Relaxed crystal structures

TiO2 (I4/mmm), relaxed in HSE06:
{"group": "I4/mmm", "cell": {"a": 10.506, "c": 3.764}, "sites": [["Ti", "8h", 0.1684, 0.1684, 0], ["O", "8h", 0.3004, 0.3004, 0], ["O", "8i", 0.1985, 0, 0]]}

TiO2 (Fd-3m), relaxed in HSE06:
{"group": "Fd-3m", "origin": 2, "cell": {"a": 8.312}, "sites": [["Ti", "8a", 0.125, 0.125, 0.125], ["O", "16c", 0, 0, 0]]}

GeO2 (I-42d), relaxed in HSE06:
{"group": "I-42d", "cell": {"a": 5.114, "c": 7.588}, "sites": [["Ge", "4a", 0, 0, 0], ["O", "8d", 0.1374, 0.25, 0.125]]}

Zn2Ti3O8 (P1), relaxed in HSE06:
{"group": "P1", "cell": {"a": 8.417, "b": 8.358, "c": 8.436, "alpha": 89.61, "beta": 90.25, "gamma": 90.22}, "sites": [["Ti", "1a", 0.25, 0.25, 0.25], ["Zn", "1a", 0.492, 0.5014, 0.0047], ["Zn", "1a", 0.2402, 0.7385, 0.7531], ["Zn", "1a", -0.0001, 0.4905, 0.5043], ["Zn", "1a", 0.7534, 0.2401, 0.7384], ["Zn", "1a", 0.9891, 0.9897, 0.9895], ["Zn", "1a", 0.7362, 0.7493, 0.2428], ["Zn", "1a", 0.5016, -0.003, 0.4916], ["Ti", "1a", 0.1328, 0.3629, 0.8733], ["Zn", "1a", 0.3888, 0.3693, 0.6416], ["Ti", "1a", 0.3704, 0.6312, 0.388], ["Ti", "1a", 0.106, 0.6271, 0.135], ["Ti", "1a", 0.6302, 0.1342, 0.1084], ["Ti", "1a", 0.876, 0.1155, 0.3641], ["Ti", "1a", 0.8731, 0.8587, 0.6156], ["Ti", "1a", 0.6113, 0.8706, 0.8598], ["Ti", "1a", 0.6381, 0.3777, 0.3805], ["Ti", "1a", 0.1371, 0.1119, 0.6315], ["Ti", "1a", 0.3629, 0.8712, 0.119], ["Ti", "1a", 0.8588, 0.6032, 0.8738], ["O", "1a", 0.3781, 0.3768, 0.3645], ["O", "1a", 0.3512, 0.6404, 0.1352], ["O", "1a", 0.1022, 0.6026, 0.8942], ["O", "1a", 0.124, 0.352, 0.6449], ["O", "1a", 0.8889, 0.1036, 0.5997], ["O", "1a", 0.8527, 0.8556, 0.8554], ["O", "1a", 0.6006, 0.8892, 0.1064], ["O", "1a", 0.6417, 0.1325, 0.3534], ["O", "1a", 0.1056, 0.1451, 0.3784], ["O", "1a", 0.6077, 0.3465, 0.1351], ["O", "1a", 0.3914, 0.855, 0.8905], ["O", "1a", 0.8858, 0.6389, 0.6427], ["O", "1a", 0.613, 0.3502, 0.5924], ["O", "1a", 0.1091, 0.1389, 0.8575], ["O", "1a", 0.8902, 0.6379, 0.1074], ["O", "1a", 0.3885, 0.8483, 0.3503], ["O", "1a", 0.3775, 0.106, 0.1471], ["O", "1a", 0.1356, 0.6019, 0.3498], ["O", "1a", 0.8828, 0.3899, 0.8627], ["O", "1a", 0.6386, 0.8863, 0.6442], ["O", "1a", 0.5988, 0.5959, 0.3542], ["O", "1a", 0.8547, 0.1023, 0.1426], ["O", "1a", 0.0989, 0.8897, 0.6424], ["O", "1a", 0.346, 0.3879, 0.8693], ["O", "1a", 0.1399, 0.3771, 0.1123], ["O", "1a", 0.3447, 0.1202, 0.6018], ["O", "1a", 0.8542, 0.8852, 0.394], ["O", "1a", 0.6412, 0.6394, 0.891], ["O", "1a", 0.3519, 0.6145, 0.5959], ["O", "1a", 0.1403, 0.8546, 0.1079], ["O", "1a", 0.6382, 0.1037, 0.8921], ["O", "1a", 0.8539, 0.3518, 0.3811]]}

Zn6Ti13O32 (R3), relaxed in HSE06:
{"group": "R3", "cell": {"a": 11.835, "c": 14.613}, "sites": [["Ti", "3a", 0, 0, 0.017], ["Ti", "9b", 0.2516, 0.0042, 0.012], ["Ti", "9b", 0.4996, -0.0285, 0.5198], ["Ti", "9b", 0.9247, 0.8333, 0.3414], ["Ti", "9b", 0.8343, 0.9303, 0.6679], ["Zn", "9b", 0.1568, 0.3251, 0.213], ["Zn", "9b", 0.3326, 0.1577, 0.8002], ["O", "3a", 0, 0, 0.2776], ["O", "3a", 0, 0, 0.7317], ["O", "9b", 0.9727, 0.2391, 0.2573], ["O", "9b", 0.2343, 0.9718, 0.758], ["O", "9b", 0.9049, 0.8423, 0.076], ["O", "9b", 0.83, 0.904, 0.9309], ["O", "9b", 0.2462, 0.2301, 0.2485], ["O", "9b", 0.2273, 0.2364, 0.7649], ["O", "9b", 0.3501, 0.1559, 0.9326], ["O", "9b", 0.1531, 0.3523, 0.0821], ["O", "9b", 0.0821, 0.9124, 0.401], ["O", "9b", 0.9146, 0.0848, 0.6079]]}

Zn6Ti13O32 (R3), relaxed in r2SCANh:
{"group": "R3", "cell": {"a": 11.816, "c": 14.497}, "sites": [["Ti", "3a", 0, 0, 0.13], ["Ti", "9b", 0.2394, 0.0028, 0.9945], ["Ti", "9b", 0.5065, 0.9876, 0.5045], ["Ti", "9b", 0.9181, 0.8242, 0.3429], ["Ti", "9b", 0.8333, 0.9253, 0.6613], ["Zn", "9b", 0.1588, 0.3282, 0.2108], ["Zn", "9b", 0.329, 0.1562, 0.7892], ["O", "3a", 0, 0, 0.2568], ["O", "3a", 0, 0, 0.7261], ["O", "9b", 0.9787, 0.2413, 0.2569], ["O", "9b", 0.2373, 0.9737, 0.7469], ["O", "9b", 0.8974, 0.8329, 0.0902], ["O", "9b", 0.8148, 0.8963, 0.917], ["O", "9b", 0.2395, 0.2259, 0.2438], ["O", "9b", 0.2315, 0.2424, 0.7541], ["O", "9b", 0.3446, 0.1558, 0.9232], ["O", "9b", 0.1577, 0.345, 0.0773], ["O", "9b", 0.0817, 0.9181, 0.3977], ["O", "9b", 0.9157, 0.0831, 0.5998]]}

ZnTiO3 (Fddd), relaxed in HSE06:
{"group": "Fddd", "origin": 2, "cell": {"a": 5.598, "b": 8.96, "c": 17.611}, "sites": [["Ti", "16g", 0.125, 0.125, 0.713], ["Zn", "16f", 0.125, 0.2783, 0.125], ["O", "16e", 0.8624, 0.125, 0.125], ["O", "32h", 0.6346, 0.3427, 0.0368]]}

Zn10Ti19O48 (P1), relaxed in r2SCANh:
{"group": "P1", "cell": {"a": 8.374, "b": 8.386, "c": 13.12, "alpha": 71.68, "beta": 89.85, "gamma": 89.78}, "sites": [["Ti", "1a", 0.137, 0.091, 0.091], ["Ti", "1a", 0.3825, 0.8373, 0.0923], ["Ti", "1a", 0.6629, 0.0971, 0.0791], ["Ti", "1a", 0.1126, 0.6135, 0.0974], ["Ti", "1a", 0.3741, 0.4977, 0.2622], ["Ti", "1a", 0.8858, -0.0021, 0.2578], ["Ti", "1a", 0.63, 0.2537, 0.2575], ["Ti", "1a", 0.376, 0.1695, 0.4243], ["Ti", "1a", 0.8878, 0.6482, 0.4133], ["Ti", "1a", 0.1386, 0.899, 0.4336], ["Ti", "1a", 0.3905, 0.8321, 0.6022], ["Ti", "1a", 0.6335, 0.578, 0.5829], ["Ti", "1a", 0.8802, 0.3093, 0.5858], ["Ti", "1a", 0.3956, 0.4844, 0.767], ["Ti", "1a", 0.8849, 0.9744, 0.7569], ["Ti", "1a", 0.1407, 0.2299, 0.7574], ["Ti", "1a", 0.123, 0.4029, 0.9269], ["Ti", "1a", 0.6193, 0.9174, 0.9112], ["Ti", "1a", 0.8601, 0.6502, 0.9273], ["Zn", "1a", 0.2476, 0.8161, 0.8479], ["Zn", "1a", 0.7614, 0.3234, 0.8355], ["Zn", "1a", 0.4929, 0.4913, 0.0138], ["Zn", "1a", 0.7433, 0.6698, 0.1714], ["Zn", "1a", 0.0156, 0.3165, 0.3359], ["Zn", "1a", 0.514, 0.8322, 0.3379], ["Zn", "1a", 0.2463, 0.4955, 0.5125], ["Zn", "1a", 0.7475, -0.0118, 0.5049], ["Zn", "1a", 0.0114, 0.6498, 0.6734], ["Zn", "1a", 0.5112, 0.1697, 0.6692], ["O", "1a", 0.3543, 0.59, 0.0999], ["O", "1a", 0.6152, 0.8594, 0.0806], ["O", "1a", 0.6157, 0.2996, 0.0976], ["O", "1a", 0.894, 0.5996, 0.0816], ["O", "1a", 0.3566, 0.0531, 0.0937], ["O", "1a", 0.8799, 0.0706, 0.1019], ["O", "1a", 0.1336, 0.3135, 0.0774], ["O", "1a", 0.148, 0.8316, 0.088], ["O", "1a", 0.3969, 0.2616, 0.2705], ["O", "1a", 0.6424, 0.014, 0.2404], ["O", "1a", 0.1023, 0.0027, 0.2451], ["O", "1a", 0.4028, 0.7274, 0.2464], ["O", "1a", 0.1428, 0.495, 0.2425], ["O", "1a", 0.6097, 0.4808, 0.242], ["O", "1a", 0.8608, 0.7556, 0.2698], ["O", "1a", 0.8541, 0.2172, 0.2709], ["O", "1a", 0.1513, 0.1333, 0.4167], ["O", "1a", 0.8996, 0.8995, 0.4172], ["O", "1a", 0.9039, 0.4175, 0.434], ["O", "1a", 0.6045, 0.1466, 0.4088], ["O", "1a", 0.6535, 0.6628, 0.4347], ["O", "1a", 0.1124, 0.6769, 0.4232], ["O", "1a", 0.367, 0.9118, 0.4295], ["O", "1a", 0.3572, 0.3989, 0.4151], ["O", "1a", 0.1104, 0.3256, 0.6079], ["O", "1a", 0.8675, 0.5681, 0.5829], ["O", "1a", 0.3982, 0.5841, 0.5967], ["O", "1a", 0.152, 0.8202, 0.5785], ["O", "1a", 0.8652, 0.083, 0.5997], ["O", "1a", 0.3971, 0.0634, 0.5791], ["O", "1a", 0.6554, 0.3454, 0.5912], ["O", "1a", 0.6122, 0.8056, 0.59], ["O", "1a", 0.1427, 0.468, 0.7674], ["O", "1a", 0.8971, 0.2301, 0.7469], ["O", "1a", 0.9, 0.7528, 0.7662], ["O", "1a", 0.6104, 0.4858, 0.7487], ["O", "1a", 0.6448, -0.0008, 0.766], ["O", "1a", 0.1136, 0.004, 0.7703], ["O", "1a", 0.3612, 0.2624, 0.75], ["O", "1a", 0.3615, 0.7292, 0.7458], ["O", "1a", 0.1123, 0.6378, 0.9425], ["O", "1a", 0.854, 0.8924, 0.9078], ["O", "1a", 0.4007, 0.8839, 0.9364], ["O", "1a", 0.1203, 0.1821, 0.9272], ["O", "1a", 0.8939, 0.4386, 0.9112], ["O", "1a", 0.3587, 0.435, 0.911], ["O", "1a", 0.6435, 0.6673, 0.9382], ["O", "1a", 0.6437, 0.1376, 0.9327]]}

Zn10Ti19O48 (P1), relaxed in HSE06:
{"group": "P1", "cell": {"a": 8.491, "b": 8.368, "c": 13.048, "alpha": 71.61, "beta": 89.75, "gamma": 89.73}, "sites": [["Ti", "1a", 0.139, 0.412, 0.43], ["Ti", "1a", 0.3744, 0.8202, 0.0831], ["Ti", "1a", 0.6345, 0.0686, 0.0761], ["Ti", "1a", 0.1243, 0.5459, 0.103], ["Ti", "1a", 0.3967, 0.484, 0.2519], ["Ti", "1a", 0.9004, 0.9877, 0.2376], ["Ti", "1a", 0.6566, 0.232, 0.2493], ["Ti", "1a", 0.4008, 0.1457, 0.4225], ["Ti", "1a", 0.8782, 0.6432, 0.4063], ["Ti", "1a", 0.138, 0.9265, 0.4182], ["Ti", "1a", 0.3828, 0.8046, 0.5946], ["Ti", "1a", 0.632, 0.5684, 0.5817], ["Ti", "1a", 0.867, 0.2972, 0.5784], ["Ti", "1a", 0.397, 0.4657, 0.7556], ["Ti", "1a", 0.8915, 0.959, 0.7451], ["Ti", "1a", 0.1458, 0.2228, 0.7387], ["Ti", "1a", 0.1371, 0.375, 0.9244], ["Ti", "1a", 0.6262, 0.8881, 0.9094], ["Ti", "1a", 0.8823, 0.6258, 0.9196], ["Zn", "1a", 0.2495, 0.8011, 0.8396], ["Zn", "1a", 0.7671, 0.3026, 0.8315], ["Zn", "1a", 0.507, 0.4773, 0.0007], ["Zn", "1a", 0.7554, 0.6472, 0.1639], ["Zn", "1a", 0.2665, 0.145, 0.1729], ["Zn", "1a", 0.5161, 0.8128, 0.3327], ["Zn", "1a", 1.0112, 0.97, -0.0056], ["Zn", "1a", 0.7565, 0.9684, 0.4973], ["Zn", "1a", 0.0217, 0.6338, 0.6605], ["Zn", "1a", 0.5194, 0.1455, 0.6656], ["O", "1a", 0.3681, 0.5627, 0.0959], ["O", "1a", 0.618, 0.8269, 0.0729], ["O", "1a", 0.6198, 0.2792, 0.0912], ["O", "1a", 0.9106, 0.5774, 0.0759], ["O", "1a", 0.4025, 0.0316, 0.0934], ["O", "1a", 0.8682, 0.0351, 0.0927], ["O", "1a", 0.1498, 0.3315, 0.0735], ["O", "1a", 0.1597, 0.794, 0.0738], ["O", "1a", 0.4059, 0.2342, 0.2613], ["O", "1a", 0.6531, -0.0078, 0.2402], ["O", "1a", 0.117, -0.0193, 0.2611], ["O", "1a", 0.4065, 0.7096, 0.2391], ["O", "1a", 0.1617, 0.4745, 0.2488], ["O", "1a", 0.6196, 0.4596, 0.2382], ["O", "1a", 0.8692, 0.7386, 0.2621], ["O", "1a", 0.8637, 0.1982, 0.2516], ["O", "1a", 0.1629, 0.1343, 0.4213], ["O", "1a", 0.9102, 0.8778, 0.413], ["O", "1a", 0.9111, 0.4043, 0.4257], ["O", "1a", 0.6185, 0.1368, 0.4026], ["O", "1a", 0.6583, 0.6443, 0.4275], ["O", "1a", 0.1143, 0.6251, 0.4182], ["O", "1a", 0.3681, 0.9081, 0.4174], ["O", "1a", 0.3626, 0.3789, 0.4081], ["O", "1a", 0.1117, 0.3122, 0.5812], ["O", "1a", 0.8657, 0.5494, 0.5788], ["O", "1a", 0.4099, 0.5728, 0.5947], ["O", "1a", 0.1601, 0.805, 0.5671], ["O", "1a", 0.8678, 0.0659, 0.5931], ["O", "1a", 0.4094, 0.0412, 0.5729], ["O", "1a", 0.6556, 0.3276, 0.5813], ["O", "1a", 0.6159, 0.791, 0.5793], ["O", "1a", 0.1518, 0.4516, 0.7561], ["O", "1a", 0.9035, 0.2204, 0.7339], ["O", "1a", 0.9083, 0.7371, 0.7583], ["O", "1a", 0.6127, 0.4607, 0.7435], ["O", "1a", 0.6596, 0.9794, 0.7627], ["O", "1a", 0.1167, -0.0077, 0.7588], ["O", "1a", 0.362, 0.2454, 0.7366], ["O", "1a", 0.3654, 0.7112, 0.7397], ["O", "1a", 0.1176, 0.6175, 0.9294], ["O", "1a", 0.8723, 0.8784, 0.9049], ["O", "1a", 0.4096, 0.8656, 0.9268], ["O", "1a", 0.12, 0.1694, 0.9018], ["O", "1a", 0.9057, 0.415, 0.9065], ["O", "1a", 0.3644, 0.4114, 0.9038], ["O", "1a", 0.6631, 0.6488, 0.9293], ["O", "1a", 0.6518, 0.1128, 0.9284]]}
